Relaxed structures: P4/mbm Ta3B2(100) on Fm-3m Cu(110)

4 cells of Ta3B2(100) on 9 of Cu(110), with [010] along [1-11]; the film is strained by +0.2% and −0.1% in the plane and +0.1% along its normal. The learned potential PET-MAD placed the film on the substrate, for up to three pairs of terminations. DFT then relaxed up to 6 Å on each side of the interface, with the rest of the substrate held and the rest of the film rigid, and the same atoms of each slab alone.

The interface (32 B, 90 Cu and 48 Ta atoms), relaxed in r2SCAN+rVV10:
170
Lattice="-5.0479 3.5694 0 -7.5718 -10.7081 0 0 0 38.4" pbc="T T F"
Cu -8.83 -8.925 7.318
Cu -11.354 -5.356 7.318
Cu -8.83 -5.356 7.318
Cu -6.306 -5.356 7.318
Cu -8.83 -1.787 7.318
Cu -6.306 -1.787 7.318
Cu -3.782 -1.787 7.318
Cu -6.306 1.783 7.318
Cu -3.782 1.783 7.318
Cu -10.092 -7.141 8.454
Cu -7.568 -7.141 8.454
Cu -10.092 -3.571 8.454
Cu -7.568 -3.571 8.454
Cu -5.044 -3.571 8.454
Cu -7.568 -0.002 8.454
Cu -5.044 -0.002 8.454
Cu -2.52 -0.002 8.454
Cu -5.044 3.568 8.454
Cu -8.829 -8.923 9.751
Cu -11.353 -5.354 9.751
Cu -8.829 -5.354 9.751
Cu -6.305 -5.354 9.751
Cu -8.829 -1.785 9.751
Cu -6.305 -1.785 9.751
Cu -3.781 -1.784 9.751
Cu -6.305 1.785 9.751
Cu -3.781 1.785 9.751
Cu -10.094 -7.139 10.986
Cu -7.57 -7.139 10.986
Cu -10.094 -3.57 10.986
Cu -7.57 -3.57 10.986
Cu -5.046 -3.57 10.986
Cu -7.57 0 10.986
Cu -5.046 0 10.986
Cu -2.523 0 10.986
Cu -5.046 3.569 10.986
Cu -8.834 -8.924 12.224
Cu -6.31 -8.923 12.224
Cu -8.834 -5.354 12.224
Cu -6.31 -5.354 12.224
Cu -3.786 -5.354 12.224
Cu -6.31 -1.785 12.224
Cu -3.786 -1.785 12.224
Cu -1.262 -1.785 12.224
Cu -3.786 1.785 12.224
Cu -10.102 -7.152 13.489
Cu -7.551 -7.164 13.489
Cu -10.078 -3.584 13.474
Cu -7.543 -3.587 13.455
Cu -5.043 -3.594 13.452
Cu -2.516 -3.559 13.53
Cu -2.537 0.033 13.487
Cu -0.025 0.006 13.519
Cu -5.045 0.07 13.548
Cu -8.844 -8.891 14.729
Cu -11.328 -5.38 14.728
Cu -8.802 -5.405 14.664
Cu -8.797 -1.829 14.715
Cu -3.783 -1.75 14.656
Cu -6.256 -1.743 14.689
Cu -6.298 -5.446 14.787
Cu -1.302 -1.737 14.831
Cu -3.829 1.88 14.798
Cu -4.998 -3.661 15.846
Cu -7.457 -3.581 15.853
Cu -10.064 -3.631 15.954
Cu -2.53 0.175 15.971
Cu -7.595 -10.524 16.105
Cu -7.563 -7.293 16.056
Cu -10.004 -7.135 16.071
Cu -7.564 -0.083 16.121
Cu -5.069 0.125 16.192
Cu -8.56 -5.232 17.02
Cu -3.706 -1.758 16.978
Cu -6.29 -1.931 17.084
Cu -11.131 -5.375 17.322
Cu -8.808 -2.089 17.293
Cu -1.326 -1.563 17.343
Cu -3.856 2.064 17.311
Cu -8.783 -8.899 17.665
Cu -6.331 -6.186 17.814
Cu -4.676 -3.555 18.147
Cu -3.044 0.106 18.316
Cu -7.023 -3.9 18.597
Cu -8.736 -6.688 18.753
Cu -5.015 -1.203 18.89
Cu -9.335 -4.288 19.11
Cu -11.039 -7.104 19.163
Cu -7.371 -1.552 19.237
Cu -5.148 1.136 19.222
Ta -2.77 -2.564 19.577
Ta -6.781 -8.125 19.665
Ta -0.946 -0.02 19.663
Ta -4.829 -5.423 19.775
B -9.844 -5.88 20.526
B -7.936 -3.19 20.544
B -6.042 -0.45 20.56
B -4.128 2.205 20.654
Ta -9.261 -8.303 20.913
Ta -7.38 -5.586 20.867
Ta -5.463 -2.915 20.875
Ta -3.535 -0.228 20.96
Ta -11.817 -6.443 21.797
Ta -9.947 -3.78 21.77
Ta -8.043 -1.081 21.786
Ta -6.13 1.594 21.797
B -7.267 -7.669 22.145
B -3.464 -2.317 22.145
B -5.373 -4.991 22.155
B -1.554 0.357 22.179
Ta -9.212 -6.289 22.841
Ta -7.327 -3.611 22.844
Ta -5.427 -0.936 22.85
Ta -3.522 1.747 22.878
B -6.147 -8.452 23.533
B -4.254 -5.779 23.525
B -2.36 -3.095 23.526
B -0.464 -0.417 23.546
Ta -8.536 -8.764 23.971
Ta -6.651 -6.09 23.955
Ta -4.76 -3.417 23.959
Ta -2.861 -0.74 23.975
Ta -9.172 -4.305 24.847
Ta -7.28 -1.63 24.846
Ta -11.062 -6.98 24.853
Ta -5.388 1.047 24.853
B -8.678 -6.664 25.273
B -6.785 -3.987 25.273
B -4.892 -1.31 25.273
B -2.999 1.367 25.273
Ta -6.701 -8.06 25.944
Ta -4.808 -5.383 25.944
Ta -2.915 -2.706 25.944
Ta -1.022 -0.029 25.944
B -9.776 -5.887 26.596
B -7.883 -3.21 26.596
B -5.99 -0.533 26.596
B -4.097 2.144 26.596
Ta -9.263 -8.257 27.04
Ta -7.37 -5.58 27.04
Ta -5.477 -2.903 27.04
Ta -3.584 -0.226 27.04
Ta -11.816 -6.453 27.919
Ta -9.923 -3.776 27.919
Ta -8.03 -1.099 27.919
Ta -6.137 1.578 27.919
B -7.251 -7.676 28.403
B -5.358 -4.998 28.403
B -3.465 -2.321 28.403
B -1.572 0.356 28.403
Ta -9.23 -6.272 28.975
Ta -7.337 -3.595 28.975
Ta -5.444 -0.918 28.975
Ta -3.551 1.759 28.975
B -6.121 -8.473 29.676
B -4.228 -5.796 29.676
B -2.335 -3.119 29.676
B -0.442 -0.442 29.676
Ta -8.526 -8.78 30.186
Ta -6.633 -6.103 30.186
Ta -4.74 -3.426 30.186
Ta -2.847 -0.749 30.186
Ta -11.001 -7.026 30.947
Ta -9.108 -4.349 30.947
Ta -7.216 -1.672 30.947
Ta -5.323 1.005 30.947
B -8.737 -6.622 31.145
B -6.844 -3.945 31.145
B -4.951 -1.268 31.145
B -3.058 1.409 31.145

The strained slab of P4/mbm Ta3B2(100) alone (32 B and 48 Ta atoms), relaxed in r2SCAN+rVV10:
80
Lattice="-5.0479 3.5694 0 -7.5718 -10.7081 0 0 0 25.6" pbc="T T F"
Ta -6.562 -8.148 7.12
Ta -4.669 -5.471 7.12
Ta -2.776 -2.794 7.12
Ta -0.883 -0.117 7.12
B -9.827 -5.839 7.951
B -7.934 -3.162 7.951
B -6.041 -0.485 7.951
B -4.148 2.192 7.951
Ta -9.282 -8.232 8.152
Ta -7.389 -5.555 8.152
Ta -5.496 -2.878 8.152
Ta -3.603 -0.201 8.152
Ta -11.816 -6.44 9.104
Ta -9.923 -3.763 9.104
Ta -8.03 -1.086 9.104
Ta -6.137 1.591 9.104
B -7.26 -7.654 9.428
B -5.367 -4.976 9.428
B -3.474 -2.299 9.428
B -1.582 0.378 9.428
Ta -9.188 -6.29 10.173
Ta -7.295 -3.613 10.173
Ta -5.402 -0.936 10.173
Ta -3.51 1.741 10.173
B -6.138 -8.447 10.874
B -4.245 -5.77 10.874
B -2.352 -3.093 10.874
B -0.459 -0.416 10.874
Ta -8.527 -8.766 11.263
Ta -6.634 -6.089 11.263
Ta -4.741 -3.412 11.263
Ta -2.848 -0.735 11.263
Ta -11.057 -6.977 12.164
Ta -9.164 -4.3 12.164
Ta -7.271 -1.623 12.164
Ta -5.378 1.054 12.164
B -8.671 -6.656 12.587
B -6.778 -3.979 12.587
B -4.885 -1.302 12.587
B -2.992 1.375 12.587
Ta -6.694 -8.053 13.258
Ta -4.801 -5.376 13.258
Ta -2.908 -2.699 13.258
Ta -1.015 -0.022 13.258
B -9.77 -5.88 13.91
B -7.877 -3.203 13.91
B -5.984 -0.526 13.91
B -4.091 2.151 13.91
Ta -9.257 -8.249 14.354
Ta -7.364 -5.572 14.354
Ta -5.471 -2.895 14.354
Ta -3.578 -0.218 14.354
Ta -11.81 -6.445 15.233
Ta -9.917 -3.768 15.233
Ta -8.024 -1.091 15.233
Ta -6.131 1.586 15.233
B -7.244 -7.668 15.717
B -5.351 -4.991 15.717
B -3.458 -2.314 15.717
B -1.565 0.363 15.717
Ta -9.223 -6.265 16.29
Ta -7.33 -3.588 16.29
Ta -5.437 -0.911 16.29
Ta -3.544 1.766 16.29
B -6.115 -8.466 16.99
B -4.222 -5.789 16.99
B -2.329 -3.112 16.99
B -0.436 -0.435 16.99
Ta -8.519 -8.772 17.5
Ta -6.627 -6.095 17.5
Ta -4.734 -3.418 17.5
Ta -2.841 -0.741 17.5
Ta -10.995 -7.019 18.261
Ta -9.102 -4.342 18.261
Ta -7.209 -1.665 18.261
Ta -5.316 1.012 18.261
B -8.73 -6.615 18.459
B -6.837 -3.938 18.459
B -4.944 -1.261 18.459
B -3.051 1.416 18.459

The interface (32 B, 90 Cu and 48 Ta atoms), relaxed in r2SCAN+rVV10:
170
Lattice="-5.0479 3.5694 0 -7.5718 -10.7081 0 0 0 38.4" pbc="T T F"
Cu -8.83 -8.925 7.33
Cu -11.354 -5.356 7.33
Cu -8.83 -5.356 7.33
Cu -6.306 -5.356 7.33
Cu -8.83 -1.787 7.33
Cu -6.306 -1.787 7.33
Cu -3.782 -1.787 7.33
Cu -6.306 1.783 7.33
Cu -3.782 1.783 7.33
Cu -10.092 -7.141 8.465
Cu -7.568 -7.141 8.465
Cu -10.092 -3.571 8.465
Cu -7.568 -3.571 8.465
Cu -5.044 -3.571 8.465
Cu -7.568 -0.002 8.465
Cu -5.044 -0.002 8.465
Cu -2.52 -0.002 8.465
Cu -5.044 3.568 8.465
Cu -8.829 -8.923 9.763
Cu -11.353 -5.354 9.763
Cu -8.829 -5.354 9.763
Cu -6.305 -5.354 9.763
Cu -8.829 -1.785 9.763
Cu -6.305 -1.785 9.763
Cu -3.781 -1.784 9.763
Cu -6.305 1.785 9.763
Cu -3.781 1.785 9.763
Cu -10.094 -7.139 10.998
Cu -7.57 -7.139 10.998
Cu -10.094 -3.57 10.998
Cu -7.57 -3.57 10.998
Cu -5.046 -3.57 10.998
Cu -7.57 0 10.998
Cu -5.046 0 10.998
Cu -2.523 0 10.998
Cu -5.046 3.569 10.998
Cu -8.834 -8.924 12.236
Cu -6.31 -8.923 12.236
Cu -8.834 -5.354 12.236
Cu -6.31 -5.354 12.236
Cu -3.786 -5.354 12.236
Cu -6.31 -1.785 12.236
Cu -3.786 -1.785 12.236
Cu -1.262 -1.785 12.236
Cu -3.786 1.785 12.236
Cu -10.086 -7.155 13.512
Cu -7.551 -7.164 13.525
Cu -5.059 -7.153 13.53
Cu -12.613 -7.137 13.498
Cu -7.572 -3.597 13.531
Cu -5.073 -3.571 13.465
Cu -2.549 -3.53 13.48
Cu -5.065 0.03 13.499
Cu -2.528 0.002 13.48
Cu -8.838 -8.958 14.746
Cu -8.819 -5.394 14.722
Cu -3.813 -5.356 14.687
Cu -6.37 -1.73 14.69
Cu -3.844 -1.722 14.729
Cu -11.325 -5.419 14.794
Cu -1.247 -1.745 14.758
Cu -3.795 1.784 14.752
Cu -6.332 -5.383 14.88
Cu -5.118 -3.471 15.86
Cu -2.568 -3.439 15.923
Cu -7.534 -7.287 16.037
Cu -12.595 -7.126 16.047
Cu -2.581 -0.049 15.961
Cu -10.089 -7.214 16.095
Cu -10.131 -3.637 16.054
Cu -7.602 -3.553 16.109
Cu -5.1 0.033 16.079
Cu -3.941 -5.16 17.049
Cu -8.771 -5.455 17.083
Cu -6.369 -1.719 17.107
Cu -3.915 1.803 17.212
Cu -8.887 -9.151 17.252
Cu -3.871 -1.774 17.43
Cu -1.305 -1.698 17.394
Cu -11.296 -5.506 17.693
Cu -6.352 -5.674 17.795
Cu -5.334 -3.497 18.239
Cu -9.214 -3.461 18.299
Cu -7.582 -0.167 18.301
Cu -8.112 -7.375 18.402
Cu -2.762 0.109 18.401
Cu -5.167 0.132 19.11
Cu -10.766 -7.962 19.26
Cu -7.168 -2.587 19.323
Cu -9.098 -5.504 19.434
Ta -8.045 -10.045 19.866
Ta -6.14 -7.421 19.988
Ta -4.249 -4.776 20.006
Ta -2.338 -1.937 19.989
B -10.818 -6.127 20.432
B -8.899 -3.464 20.421
B -7.013 -0.692 20.375
B -5.121 1.976 20.39
Ta -6.889 -4.857 20.838
Ta -4.991 -2.153 20.817
Ta -3.105 0.554 20.901
Ta -8.779 -7.566 20.956
B -3.047 -3.529 21.646
B -6.839 -8.931 21.665
B -4.939 -6.256 21.677
B -1.142 -0.839 21.664
Ta -11.347 -7.72 22.086
Ta -9.441 -5.063 22.114
Ta -7.534 -2.375 22.077
Ta -5.658 0.32 22.054
Ta -6.935 -6.824 22.947
Ta -5.049 -4.137 22.925
Ta -3.159 -1.456 22.934
Ta -8.829 -9.5 22.962
B -7.408 -4.479 23.35
B -5.519 -1.791 23.34
B -9.311 -7.156 23.379
B -3.634 0.884 23.367
Ta -7.508 -0.387 24.04
Ta -11.3 -5.751 24.06
Ta -9.399 -3.067 24.052
Ta -5.623 2.285 24.051
B -8.219 -7.922 24.712
B -6.325 -5.242 24.697
B -4.434 -2.567 24.691
B -2.546 0.108 24.707
Ta -10.607 -8.24 25.137
Ta -8.714 -5.563 25.137
Ta -6.821 -2.886 25.137
Ta -4.928 -0.209 25.137
Ta -8.083 -10.026 26.035
Ta -6.19 -7.349 26.035
Ta -4.297 -4.672 26.035
Ta -2.405 -1.995 26.035
B -10.744 -6.138 26.465
B -8.851 -3.461 26.465
B -6.958 -0.784 26.465
B -5.065 1.893 26.465
Ta -8.774 -7.53 27.111
Ta -6.881 -4.853 27.111
Ta -4.988 -2.176 27.111
Ta -3.095 0.501 27.111
B -6.79 -8.935 27.8
B -4.897 -6.258 27.8
B -3.004 -3.581 27.8
B -1.111 -0.903 27.8
Ta -11.354 -7.714 28.233
Ta -9.461 -5.037 28.233
Ta -7.568 -2.36 28.233
Ta -5.675 0.317 28.233
Ta -8.821 -9.506 29.073
Ta -6.928 -6.829 29.073
Ta -5.036 -4.152 29.073
Ta -3.143 -1.475 29.073
B -9.377 -7.106 29.465
B -7.485 -4.428 29.465
B -5.592 -1.751 29.465
B -3.699 0.926 29.465
Ta -11.299 -5.743 30.345
Ta -9.406 -3.066 30.345
Ta -7.513 -0.389 30.345
Ta -5.62 2.288 30.345
B -8.286 -7.876 30.662
B -6.393 -5.199 30.662
B -4.5 -2.522 30.662
B -2.607 0.155 30.662
Ta -10.464 -8.344 31.132
Ta -8.571 -5.667 31.132
Ta -6.678 -2.99 31.132
Ta -4.785 -0.313 31.132

The strained slab of P4/mbm Ta3B2(100) alone (32 B and 48 Ta atoms), relaxed in r2SCAN+rVV10:
80
Lattice="-5.0479 3.5694 0 -7.5718 -10.7081 0 0 0 25.6" pbc="T T F"
Ta -7.998 -10.102 7.242
Ta -6.105 -7.425 7.242
Ta -4.212 -4.748 7.242
Ta -2.319 -2.071 7.242
B -10.881 -6.056 7.711
B -8.988 -3.379 7.711
B -7.095 -0.702 7.711
B -5.202 1.975 7.711
Ta -8.826 -7.509 8.034
Ta -6.933 -4.832 8.034
Ta -5.04 -2.155 8.034
Ta -3.147 0.522 8.034
B -6.904 -8.868 8.923
B -5.011 -6.191 8.923
B -3.118 -3.514 8.923
B -1.225 -0.837 8.923
Ta -11.35 -7.732 9.297
Ta -9.457 -5.055 9.297
Ta -7.564 -2.378 9.297
Ta -5.671 0.299 9.297
Ta -8.87 -9.486 10.152
Ta -6.977 -6.809 10.152
Ta -5.084 -4.131 10.152
Ta -3.191 -1.454 10.152
B -9.331 -7.152 10.574
B -7.438 -4.475 10.574
B -5.545 -1.798 10.574
B -3.652 0.879 10.574
Ta -11.322 -5.744 11.264
Ta -9.429 -3.067 11.264
Ta -7.536 -0.39 11.264
Ta -5.643 2.287 11.264
B -8.247 -7.919 11.913
B -6.354 -5.242 11.913
B -4.461 -2.565 11.913
B -2.568 0.112 11.913
Ta -10.633 -8.239 12.352
Ta -8.74 -5.561 12.352
Ta -6.847 -2.884 12.352
Ta -4.954 -0.207 12.352
Ta -8.109 -10.024 13.25
Ta -6.216 -7.347 13.25
Ta -4.324 -4.67 13.25
Ta -2.43 -1.993 13.25
B -10.77 -6.136 13.681
B -8.877 -3.459 13.681
B -6.984 -0.782 13.681
B -5.091 1.895 13.681
Ta -8.8 -7.528 14.326
Ta -6.907 -4.851 14.326
Ta -5.014 -2.174 14.326
Ta -3.121 0.503 14.326
B -6.816 -8.933 15.015
B -4.923 -6.256 15.015
B -3.03 -3.579 15.015
B -1.137 -0.902 15.015
Ta -11.38 -7.712 15.449
Ta -9.487 -5.035 15.449
Ta -7.594 -2.358 15.449
Ta -5.701 0.319 15.449
Ta -8.847 -9.504 16.289
Ta -6.955 -6.827 16.289
Ta -5.062 -4.15 16.289
Ta -3.169 -1.473 16.289
B -9.403 -7.104 16.681
B -7.511 -4.426 16.681
B -5.618 -1.75 16.681
B -3.725 0.928 16.681
Ta -11.325 -5.741 17.56
Ta -9.432 -3.064 17.56
Ta -7.539 -0.387 17.56
Ta -5.646 2.29 17.56
B -8.312 -7.874 17.878
B -6.419 -5.197 17.878
B -4.526 -2.52 17.878
B -2.633 0.157 17.878
Ta -10.49 -8.342 18.347
Ta -8.597 -5.665 18.347
Ta -6.704 -2.988 18.347
Ta -4.811 -0.311 18.347

The interface (32 B, 90 Cu and 48 Ta atoms), relaxed in r2SCAN+rVV10:
170
Lattice="-5.0479 3.5694 0 -7.5718 -10.7081 0 0 0 38.4" pbc="T T F"
Cu -8.83 -8.925 7.247
Cu -11.354 -5.356 7.247
Cu -8.83 -5.356 7.247
Cu -6.306 -5.356 7.247
Cu -8.83 -1.787 7.247
Cu -6.306 -1.787 7.247
Cu -3.782 -1.787 7.247
Cu -6.306 1.783 7.247
Cu -3.782 1.783 7.247
Cu -10.092 -7.141 8.382
Cu -7.568 -7.141 8.382
Cu -10.092 -3.571 8.382
Cu -7.568 -3.571 8.382
Cu -5.044 -3.571 8.382
Cu -7.568 -0.002 8.382
Cu -5.044 -0.002 8.382
Cu -2.52 -0.002 8.382
Cu -5.044 3.568 8.382
Cu -8.829 -8.923 9.679
Cu -11.353 -5.354 9.679
Cu -8.829 -5.354 9.679
Cu -6.305 -5.354 9.679
Cu -8.829 -1.785 9.679
Cu -6.305 -1.785 9.679
Cu -3.781 -1.784 9.679
Cu -6.305 1.785 9.679
Cu -3.781 1.785 9.679
Cu -10.094 -7.139 10.914
Cu -7.57 -7.139 10.914
Cu -10.094 -3.57 10.914
Cu -7.57 -3.57 10.914
Cu -5.046 -3.57 10.914
Cu -7.57 0 10.914
Cu -5.046 0 10.914
Cu -2.523 0 10.914
Cu -5.046 3.569 10.914
Cu -8.834 -8.924 12.152
Cu -6.31 -8.923 12.152
Cu -8.834 -5.354 12.152
Cu -6.31 -5.354 12.152
Cu -3.786 -5.354 12.152
Cu -6.31 -1.785 12.152
Cu -3.786 -1.785 12.152
Cu -1.262 -1.785 12.152
Cu -3.786 1.785 12.152
Cu -10.104 -7.185 13.408
Cu -7.539 -7.123 13.382
Cu -2.519 -3.558 13.439
Cu -2.535 -0.072 13.415
Cu -5.011 -0.034 13.434
Cu -5.048 3.529 13.357
Cu -5.039 -7.006 13.456
Cu -5.076 -3.553 13.469
Cu -7.566 -3.5 13.499
Cu -8.836 -5.354 14.471
Cu -11.244 -5.313 14.535
Cu -8.833 -8.976 14.554
Cu -3.79 -5.168 14.749
Cu -6.221 -1.687 14.696
Cu -6.296 1.689 14.704
Cu -3.806 1.716 14.692
Cu -3.759 -1.956 14.909
Cu -6.351 -5.226 14.967
Cu -12.425 -6.99 15.709
Cu -7.611 -7.375 15.791
Cu -2.38 0.041 15.841
Cu -10.06 -7.373 15.925
Cu -9.93 -3.441 15.935
Cu -7.451 -3.111 16.065
Cu -4.906 -0.074 16.059
Cu -7.439 -0.144 16.277
Cu -8.433 -5.284 16.653
Cu -11.079 -5.376 16.946
Cu -4.745 -4.462 16.969
Cu -5.734 2.103 17.013
Cu -8.604 -9.298 17.385
Cu -3.121 -1.508 17.441
Cu -5.477 -2.074 17.539
Cu -6.546 -6.56 17.666
Cu -3.497 1.021 17.842
Cu -9.1 -7.015 18.062
Cu -6.957 -4.216 18.085
Cu -11.635 -7.275 18.323
Cu -7.789 -1.889 18.343
Cu -6.051 0.312 18.348
Cu -9.609 -4.357 18.476
Cu -3.483 -3.22 19.023
Cu -7.111 -8.415 19.148
Cu -1.489 -0.409 19.062
Cu -5.105 -5.587 19.205
B -4.594 1.765 19.637
B -10.237 -6.197 19.709
B -8.285 -3.494 19.797
B -6.476 -0.944 19.832
Ta -9.754 -8.609 20.012
Ta -4.067 -0.62 19.977
Ta -7.808 -5.874 20.059
Ta -5.904 -3.209 20.117
Ta -12.288 -6.801 20.915
Ta -6.63 1.212 20.898
Ta -10.372 -4.076 20.971
Ta -8.463 -1.424 21.023
B -7.726 -7.995 21.335
B -2.064 0.022 21.311
B -5.817 -5.308 21.39
B -3.932 -2.646 21.37
Ta -9.68 -6.621 21.999
Ta -4.013 1.396 21.972
Ta -7.77 -3.939 22.051
Ta -5.869 -1.257 22.053
B -0.931 -0.769 22.63
B -6.609 -8.797 22.653
B -4.707 -6.11 22.7
B -2.808 -3.422 22.688
Ta -8.996 -9.119 23.09
Ta -7.101 -6.439 23.121
Ta -5.196 -3.751 23.145
Ta -3.302 -1.074 23.107
Ta -11.526 -7.324 23.989
Ta -9.631 -4.649 24.008
Ta -7.729 -1.964 24.022
Ta -5.838 0.719 23.998
B -9.132 -7.01 24.426
B -7.237 -4.33 24.446
B -5.336 -1.645 24.446
B -3.447 1.028 24.419
Ta -7.149 -8.404 25.101
Ta -5.256 -5.727 25.101
Ta -3.363 -3.05 25.101
Ta -1.47 -0.373 25.101
B -10.219 -6.232 25.772
B -8.326 -3.555 25.772
B -6.433 -0.878 25.772
B -4.54 1.799 25.772
Ta -9.725 -8.59 26.184
Ta -7.832 -5.913 26.184
Ta -5.939 -3.236 26.184
Ta -4.046 -0.559 26.184
Ta -12.249 -6.806 27.09
Ta -10.356 -4.129 27.09
Ta -8.463 -1.452 27.09
Ta -6.57 1.225 27.09
B -7.692 -8.022 27.492
B -5.799 -5.345 27.492
B -3.906 -2.668 27.492
B -2.013 0.009 27.492
Ta -9.684 -6.611 28.181
Ta -7.791 -3.934 28.181
Ta -5.898 -1.256 28.181
Ta -4.005 1.421 28.181
B -6.574 -8.812 28.903
B -4.681 -6.135 28.903
B -2.788 -3.458 28.903
B -0.895 -0.781 28.903
Ta -8.951 -9.136 29.25
Ta -7.058 -6.459 29.25
Ta -5.165 -3.782 29.25
Ta -3.272 -1.105 29.25
Ta -11.494 -7.341 30.168
Ta -9.601 -4.664 30.168
Ta -7.708 -1.987 30.168
Ta -5.815 0.69 30.168
B -9.056 -7.055 30.375
B -7.163 -4.378 30.375
B -5.27 -1.701 30.375
B -3.377 0.976 30.375
Ta -7.269 -8.319 31.216
Ta -5.376 -5.642 31.216
Ta -3.483 -2.965 31.216
Ta -1.59 -0.288 31.216

The strained slab of P4/mbm Ta3B2(100) alone (32 B and 48 Ta atoms), relaxed in r2SCAN+rVV10:
80
Lattice="-5.0479 3.5694 0 -7.5718 -10.7081 0 0 0 25.6" pbc="T T F"
B -10.183 -6.25 7.103
B -8.29 -3.573 7.103
B -6.397 -0.896 7.103
B -4.504 1.781 7.103
Ta -9.821 -8.513 7.331
Ta -7.928 -5.836 7.331
Ta -6.035 -3.159 7.331
Ta -4.142 -0.482 7.331
Ta -12.277 -6.776 8.087
Ta -10.384 -4.099 8.087
Ta -8.492 -1.422 8.087
Ta -6.599 1.255 8.087
B -7.741 -7.976 8.578
B -5.848 -5.299 8.578
B -3.955 -2.622 8.578
B -2.062 0.055 8.578
Ta -9.672 -6.611 9.3
Ta -7.779 -3.933 9.3
Ta -5.886 -1.256 9.3
Ta -3.993 1.421 9.3
B -6.611 -8.775 9.857
B -4.718 -6.098 9.857
B -2.825 -3.421 9.857
B -0.932 -0.744 9.857
Ta -8.97 -9.115 10.352
Ta -7.077 -6.438 10.352
Ta -5.184 -3.761 10.352
Ta -3.291 -1.084 10.352
Ta -11.54 -7.297 11.238
Ta -9.647 -4.62 11.238
Ta -7.754 -1.943 11.238
Ta -5.861 0.734 11.238
B -9.127 -6.996 11.679
B -7.234 -4.319 11.679
B -5.342 -1.642 11.679
B -3.449 1.035 11.679
Ta -7.153 -8.392 12.344
Ta -5.26 -5.715 12.344
Ta -3.367 -3.038 12.344
Ta -1.474 -0.361 12.344
B -10.223 -6.22 13.014
B -8.33 -3.543 13.014
B -6.437 -0.866 13.014
B -4.544 1.811 13.014
Ta -9.729 -8.578 13.427
Ta -7.837 -5.901 13.427
Ta -5.944 -3.224 13.427
Ta -4.051 -0.547 13.427
Ta -12.253 -6.794 14.332
Ta -10.36 -4.117 14.332
Ta -8.467 -1.44 14.332
Ta -6.574 1.237 14.332
B -7.696 -8.01 14.734
B -5.803 -5.333 14.734
B -3.91 -2.656 14.734
B -2.017 0.021 14.734
Ta -9.689 -6.598 15.424
Ta -7.796 -3.922 15.424
Ta -5.903 -1.245 15.424
Ta -4.01 1.433 15.424
B -6.578 -8.8 16.145
B -4.685 -6.123 16.145
B -2.792 -3.446 16.145
B -0.899 -0.769 16.145
Ta -8.956 -9.124 16.493
Ta -7.063 -6.447 16.493
Ta -5.17 -3.77 16.493
Ta -3.277 -1.093 16.493
Ta -11.498 -7.329 17.41
Ta -9.605 -4.652 17.41
Ta -7.712 -1.975 17.41
Ta -5.819 0.702 17.41
B -9.061 -7.043 17.617
B -7.168 -4.366 17.617
B -5.275 -1.689 17.617
B -3.382 0.988 17.617
Ta -7.273 -8.307 18.459
Ta -5.38 -5.63 18.459
Ta -3.488 -2.953 18.459
Ta -1.595 -0.276 18.459
